Relaxed structures from a DFT study of the etch step (*NH)2(*O)Si(OH) + HCl(g) → (*NH)(*O)SiCl(OH) + *NH2 (HCl breaking the Si-N back bond) on amorphous Si2N2O with 1.7 NH2, 3.4 OH and 3.4 NH per nm²

They can include metastable forms, forms that only their symmetry keeps from distorting, and reference structures, such as a clean host or a free molecule. Many lattices were held, and may come from another functional. Learned potentials proposed many of the starting structures, and made any amorphous part.

A slab (1 Cl, 25 H, 38 N, 18 O and 35 Si atoms), relaxed in r2SCAN+rVV10 with the first 43 atoms held:
117
Lattice="10.922 0 0 0.0679 10.7905 0 0 0 27.5" pbc="T T F"
H 0.708 9.594 6
H 10.115 7.177 6.79
N 0.896 10.101 6.853
H 7.609 5.787 6.981
H 4.85 7.588 7.139
H 3.106 3.447 7.18
H 0.412 4.178 7.151
H 6.426 8.573 7.28
H 3.903 5.499 7.486
H 7.761 3.693 7.649
O 9.733 1.228 7.785
H 4.053 0.94 7.923
N 7.094 8.241 7.956
Si 10.594 10.637 7.956
N 2.712 3.195 8.079
Si 4.576 6.609 8.206
Si 7.427 6.565 8.23
Si 10.137 7.73 8.165
N 9.49 9.339 8.226
N 7.232 0.273 8.261
Si 1.631 9.395 8.302
H 3.095 9.39 8.338
N 7.762 3.069 8.437
Si 1.142 3.917 8.402
H 6.286 0.528 8.525
Si 8.35 1.501 8.583
N 0.922 7.84 8.628
Si 3.59 1.934 8.909
Si 7.85 9.495 8.861
N 6.018 6.035 9.082
N 8.939 6.819 9.06
N 0.775 10.541 9.269
N 3.588 7.161 9.469
O 0.424 2.97 9.571
N 1.164 5.246 9.554
Si 1.85 6.815 9.665
O 4.874 2.335 9.835
O 2.588 1.441 10.069
Si 8.107 3.356 10.133
N 8.503 1.684 10.305
N 9.365 4.446 10.44
Si 9.002 6.091 10.548
Si 0.161 4.258 10.594
Si 1.471 0.423 10.615
N 7.665 9.66 10.603
Si 6.158 5.461 10.717
N 6.688 3.83 10.954
Si 3.831 7.153 11.19
Si 7.775 0.539 11.255
Si 5.564 2.571 11.292
N 7.508 6.336 11.347
O 10.326 6.612 11.303
O 2.447 9.995 11.266
N 2.099 7.227 11.352
O 4.785 5.861 11.485
N 0.479 1.017 11.925
N 6.269 1.108 11.949
Si 1.809 8.745 12.081
N 0.143 9.08 12.133
O 4.396 8.329 12.164
O 4.594 3.358 12.308
N 0.383 4.006 12.343
Si 7.971 9.21 12.298
N 8.817 10.722 12.526
Si 10.418 7.609 12.594
Si 10.48 10.602 12.711
Si 0.855 2.425 12.888
Si 7.949 6.436 12.987
N 8.813 7.915 12.99
Si 5.902 0.161 13.407
N 2.463 2.309 13.391
N 6.62 9.322 13.354
Si 3.76 3.371 13.675
Si 10.636 5.02 13.732
N 8.877 5.157 13.696
N 0.333 6.666 13.736
N 2.326 8.592 13.729
Si 3.982 8.971 13.665
N 4.278 10.683 13.676
N 6.771 6.47 14.199
O 10.912 2.131 14.266
O 3.505 4.85 14.296
Si 3.258 1.125 14.407
O 10.689 10.462 14.357
O 6.641 0.919 14.665
O 6.755 3.653 14.717
Si 6.45 8.129 14.666
Si 1.404 7.555 14.775
N 4.437 2.336 14.866
Si 7.567 5.053 14.883
N 4.813 8.344 15.006
Si 0.35 0.879 15.246
Si 6.078 2.293 15.329
N 0.219 4.507 15.26
H 10.959 9.131 15.406
N 2.028 0.613 15.481
H 4.355 7.69 15.625
H 0.103 3.601 15.665
H 8.32 8.665 15.754
H 0.505 5.21 15.922
Si 3.4 5.314 15.858
N 2.342 6.639 15.882
O 0.525 8.419 15.859
O 7.396 8.487 15.962
H 2.294 10.633 16.112
O 4.779 5.838 16.517
N 7.711 5.272 16.571
H 5.647 5.414 16.639
H 9.588 1.044 16.694
O 10.551 1.014 16.689
H 2.187 7.009 16.816
H 8.039 6.174 16.896
N 6.498 2.2 16.983
Cl 2.716 3.851 17.137
H 8.109 4.519 17.119
H 6.378 1.291 17.412
H 6.141 2.91 17.61

A slab (1 Cl, 25 H, 38 N, 18 O and 35 Si atoms), relaxed in r2SCAN+rVV10 with the first 43 atoms held:
117
Lattice="10.922 0 0 0.0679 10.7905 0 0 0 27.5" pbc="T T F"
H 0.708 9.594 6
H 10.115 7.177 6.79
N 0.896 10.101 6.853
H 7.608 5.787 6.981
H 4.85 7.588 7.139
H 3.106 3.447 7.18
H 0.412 4.178 7.15
H 6.426 8.573 7.28
H 3.903 5.499 7.486
H 7.761 3.693 7.649
O 9.733 1.228 7.785
H 4.053 0.94 7.923
N 7.094 8.241 7.956
Si 10.594 10.637 7.956
N 2.712 3.195 8.079
Si 4.576 6.609 8.206
Si 7.427 6.565 8.23
Si 10.137 7.73 8.165
N 9.49 9.339 8.226
N 7.232 0.273 8.261
Si 1.631 9.395 8.302
H 3.095 9.39 8.338
N 7.762 3.068 8.436
Si 1.142 3.917 8.402
H 6.286 0.528 8.525
Si 8.35 1.5 8.583
N 0.922 7.84 8.628
Si 3.59 1.934 8.909
Si 7.85 9.495 8.861
N 6.018 6.035 9.082
N 8.939 6.819 9.06
N 0.775 10.541 9.269
N 3.588 7.161 9.469
O 0.424 2.97 9.571
N 1.164 5.246 9.554
Si 1.85 6.815 9.665
O 4.874 2.335 9.835
O 2.588 1.441 10.069
Si 8.107 3.356 10.133
N 8.503 1.684 10.304
N 9.365 4.446 10.44
Si 9.002 6.091 10.548
Si 0.161 4.258 10.594
Si 1.47 0.424 10.614
N 7.662 9.665 10.605
Si 6.157 5.46 10.716
N 6.688 3.83 10.953
Si 3.831 7.153 11.188
Si 7.777 0.542 11.258
Si 5.565 2.572 11.292
N 7.506 6.332 11.347
O 10.331 6.604 11.304
O 2.447 9.995 11.261
N 2.099 7.226 11.352
O 4.785 5.861 11.486
N 0.481 1.019 11.926
N 6.276 1.116 11.963
Si 1.802 8.746 12.073
N 0.139 9.081 12.116
O 4.398 8.333 12.155
O 4.594 3.361 12.305
N 0.385 4.007 12.344
Si 7.972 9.212 12.3
N 8.817 10.725 12.529
Si 10.416 7.612 12.589
Si 10.482 10.599 12.71
Si 0.854 2.426 12.892
Si 7.952 6.436 12.986
N 8.811 7.912 12.97
Si 5.9 0.16 13.41
N 2.463 2.32 13.399
N 6.621 9.325 13.359
Si 3.976 8.978 13.648
Si 3.766 3.376 13.675
Si 10.642 5.028 13.731
N 8.884 5.157 13.688
N 0.331 6.679 13.74
N 2.321 8.6 13.721
N 4.275 10.689 13.662
N 6.779 6.463 14.207
O 10.918 2.122 14.273
O 3.532 4.857 14.296
O 10.698 10.447 14.348
Si 3.258 1.128 14.402
O 6.627 0.892 14.7
O 6.787 3.642 14.735
Si 6.446 8.115 14.656
Si 1.406 7.566 14.775
N 4.447 2.335 14.859
Si 7.592 5.052 14.886
N 4.807 8.349 14.986
Si 0.356 0.857 15.24
Si 6.082 2.294 15.338
N 0.216 4.514 15.26
N 2.036 0.599 15.475
H 10.85 9.03 15.498
H 0.164 3.592 15.643
H 4.338 7.725 15.626
H 0.55 5.206 15.911
Si 3.425 5.331 15.854
N 2.363 6.65 15.873
O 0.557 8.411 15.897
O 7.453 8.407 15.922
H 7.549 9.339 16.145
H 2.297 10.586 16.066
O 4.802 5.853 16.521
N 7.757 5.294 16.571
H 5.668 5.429 16.647
O 10.558 0.999 16.686
H 9.601 1.109 16.682
H 8.094 6.211 16.848
H 2.18 6.999 16.81
N 6.491 2.231 16.997
Cl 2.734 3.865 17.129
H 8.213 4.569 17.111
H 6.209 1.401 17.503
H 6.263 3.041 17.56
